Relaxed structures: 4H SiC(11-20) on Pnma Sr2Sn(100)

1 cell of SiC(11-20) on 1 of Sr2Sn(100), with [1-100] along [010]; the film is strained by +0.5% and +0.1% in the plane and +0.0% along its normal. The learned potential PET-MAD placed the film on the substrate, for up to three pairs of terminations. DFT then relaxed up to 6 Å on each side of the interface, with the rest of the substrate held and the rest of the film rigid, and the same atoms of each slab alone.

The interface (48 C, 48 Si, 12 Sn and 24 Sr atoms), relaxed in r2SCAN+rVV10:
132
Lattice="5.3505 0 0 0 10.0776 0 0 0 56" pbc="T T F"
Sr 1.34 8.2 6.805
Sr 1.336 4.123 7.286
Sn 4.017 6.237 8.072
Sn 1.341 1.127 8.523
Sr 4.016 9.497 9.24
Sr 4.018 3.242 10.213
Sr 1.345 6.861 10.667
Sr 1.338 0.743 11.832
Sn 1.338 3.962 12.629
Sn 4.013 9 12.61
Sr 4.013 5.782 13.407
Sr 4.013 1.824 14.538
Sr 1.338 8.253 14.895
Sr 1.338 4.296 16.026
Sn 1.338 1.077 16.823
Sn 4.013 6.116 16.804
Sr 4.013 9.335 17.601
Sr 4.013 3.214 18.732
Sr 1.338 6.863 19.089
Sr 1.338 0.743 20.22
Sn 1.338 3.962 21.017
Sn 4.013 9 20.998
Sr 4.013 5.782 21.795
Sr 4.013 1.824 22.926
Sr 1.338 8.253 23.283
Sr 1.338 4.296 24.414
Sn 1.338 1.077 25.212
Sn 4.013 6.116 25.192
Sr 3.987 9.348 26.097
Sr 4.069 2.95 26.978
Sr 1.314 6.875 27.438
Sn 1.455 3.692 29.154
Sn 3.872 8.777 29.266
Sr 1.274 0.143 29.872
Sr 3.917 5.657 30.001
Sr 3.988 2.288 30.721
Si 1.754 3.669 32.23
Si 3.815 8.652 32.184
C 1.897 1.794 32.286
C 0.022 4.309 32.262
C 3.748 6.828 32.345
C 0.172 9.35 32.278
Si 5.304 6.054 32.643
Si 0.393 0.96 32.727
Si 2.797 1.126 33.797
C 4.556 1.801 33.836
Si 4.536 3.696 33.814
C 2.754 4.293 33.788
Si 2.824 6.176 33.799
Si 1.056 8.703 33.777
C 2.832 9.324 33.751
C 1.066 6.819 33.855
Si 1.889 3.66 35.343
Si 3.709 8.693 35.325
Si 0.134 1.132 35.41
C 1.911 1.76 35.363
C 0.104 4.292 35.369
Si 0.123 6.181 35.407
C 3.697 6.798 35.374
C 0.145 9.322 35.356
Si 2.797 1.135 36.901
C 4.574 1.769 36.91
Si 4.572 3.665 36.904
C 2.791 4.288 36.892
Si 2.807 6.179 36.903
C 1.03 6.808 36.914
Si 1.025 8.702 36.898
C 2.809 9.327 36.883
Si 0.127 1.141 38.439
C 1.907 1.761 38.439
Si 1.906 3.658 38.438
C 0.125 4.288 38.438
Si 0.127 6.179 38.438
C 3.697 6.8 38.438
Si 3.694 8.697 38.438
C 0.124 9.328 38.438
Si 2.802 1.141 39.975
C 4.583 1.761 39.976
Si 4.581 3.658 39.974
C 2.8 4.288 39.975
Si 2.802 6.179 39.975
C 1.021 6.8 39.975
Si 1.019 8.697 39.974
C 2.799 9.328 39.975
Si 0.127 1.141 41.512
C 1.907 1.761 41.512
Si 1.906 3.658 41.511
C 0.125 4.288 41.511
Si 0.127 6.179 41.511
C 3.697 6.8 41.511
Si 3.694 8.697 41.511
C 0.124 9.328 41.511
Si 2.802 1.141 43.049
C 4.583 1.761 43.049
Si 4.581 3.658 43.048
C 2.8 4.288 43.048
Si 2.802 6.179 43.048
C 1.021 6.8 43.048
Si 1.019 8.697 43.048
C 2.799 9.328 43.048
Si 0.127 1.141 44.581
C 1.907 1.764 44.584
Si 1.908 3.659 44.587
C 0.127 4.291 44.58
Si 0.125 6.18 44.58
C 3.695 6.803 44.583
Si 3.693 8.699 44.587
C 0.123 9.33 44.581
Si 2.81 1.141 46.103
C 4.594 1.76 46.116
Si 4.583 3.654 46.098
C 2.797 4.286 46.129
Si 2.792 6.179 46.103
C 1.008 6.797 46.115
Si 1.019 8.692 46.098
C 2.804 9.327 46.131
Si 0.141 1.145 47.687
C 1.896 1.779 47.67
Si 1.907 3.66 47.712
C 0.146 4.306 47.667
Si 0.11 6.184 47.687
C 3.705 6.819 47.67
Si 3.694 8.701 47.713
C 0.104 9.345 47.667
Si 4.383 3.551 48.926
Si 1.218 8.591 48.928
Si 2.988 1.014 48.953
Si 2.613 6.053 48.953
C 4.555 1.818 49.115
C 1.046 6.858 49.114
C 2.82 4.324 49.192
C 2.782 9.362 49.195

The strained slab of 4H SiC(11-20) alone (48 C and 48 Si atoms), relaxed in r2SCAN+rVV10:
96
Lattice="5.3505 0 0 0 10.0776 0 0 0 30.24" pbc="T T F"
C 0.137 4.33 6.645
C 0.122 9.369 6.645
C 1.874 1.836 6.743
C 3.736 6.875 6.743
Si 0.299 1.031 6.875
Si 1.717 3.57 6.923
Si 5.311 6.07 6.874
Si 3.893 8.608 6.923
Si 4.589 3.67 8.132
Si 1.02 8.709 8.132
Si 2.812 1.157 8.173
C 4.574 1.784 8.18
C 2.824 4.316 8.196
Si 2.798 6.196 8.172
C 1.036 6.823 8.18
C 2.785 9.354 8.195
Si 0.14 1.137 9.749
C 0.122 4.285 9.73
Si 0.119 6.176 9.749
C 3.687 6.802 9.75
C 0.136 9.324 9.73
C 1.923 1.763 9.75
Si 1.909 3.658 9.754
Si 3.7 8.697 9.753
Si 2.805 1.143 11.28
C 4.586 1.765 11.275
Si 4.59 3.662 11.27
C 2.808 4.293 11.28
Si 2.806 6.181 11.28
C 1.025 6.805 11.274
Si 1.02 8.701 11.27
C 2.802 9.332 11.28
Si 0.131 1.143 12.815
C 1.912 1.763 12.815
Si 1.91 3.659 12.814
C 0.129 4.29 12.814
Si 0.131 6.181 12.814
C 3.701 6.801 12.814
Si 3.699 8.699 12.814
C 0.128 9.33 12.814
Si 2.806 1.143 14.352
C 4.587 1.763 14.352
Si 4.586 3.659 14.351
C 2.804 4.29 14.351
Si 2.807 6.181 14.351
C 1.026 6.801 14.351
Si 1.023 8.699 14.351
C 2.804 9.33 14.351
Si 0.131 1.143 15.888
C 1.912 1.763 15.888
Si 1.91 3.659 15.887
C 0.129 4.29 15.887
Si 0.131 6.181 15.888
C 3.701 6.801 15.888
Si 3.699 8.699 15.887
C 0.128 9.33 15.888
Si 2.806 1.143 17.425
C 4.587 1.763 17.425
Si 4.586 3.659 17.424
C 2.804 4.29 17.424
Si 2.807 6.181 17.424
C 1.026 6.801 17.424
Si 1.023 8.699 17.424
C 2.804 9.33 17.424
Si 0.132 1.143 18.958
C 1.911 1.766 18.96
Si 1.912 3.661 18.963
C 0.131 4.293 18.956
Si 0.129 6.181 18.956
C 3.699 6.805 18.959
Si 3.697 8.701 18.963
C 0.127 9.332 18.958
Si 2.814 1.142 20.479
C 4.598 1.762 20.492
Si 4.587 3.656 20.474
C 2.801 4.288 20.506
Si 2.796 6.181 20.479
C 1.012 6.799 20.491
Si 1.024 8.694 20.474
C 2.809 9.328 20.507
C 1.9 1.781 22.047
C 0.15 4.307 22.043
C 3.709 6.821 22.047
C 0.108 9.347 22.043
Si 0.145 1.147 22.063
Si 1.912 3.662 22.088
Si 0.114 6.185 22.063
Si 3.698 8.703 22.089
Si 2.992 1.015 23.33
Si 4.387 3.553 23.303
Si 2.617 6.055 23.329
Si 1.222 8.593 23.304
C 4.559 1.819 23.491
C 1.05 6.86 23.49
C 2.825 4.326 23.568
C 2.786 9.364 23.571
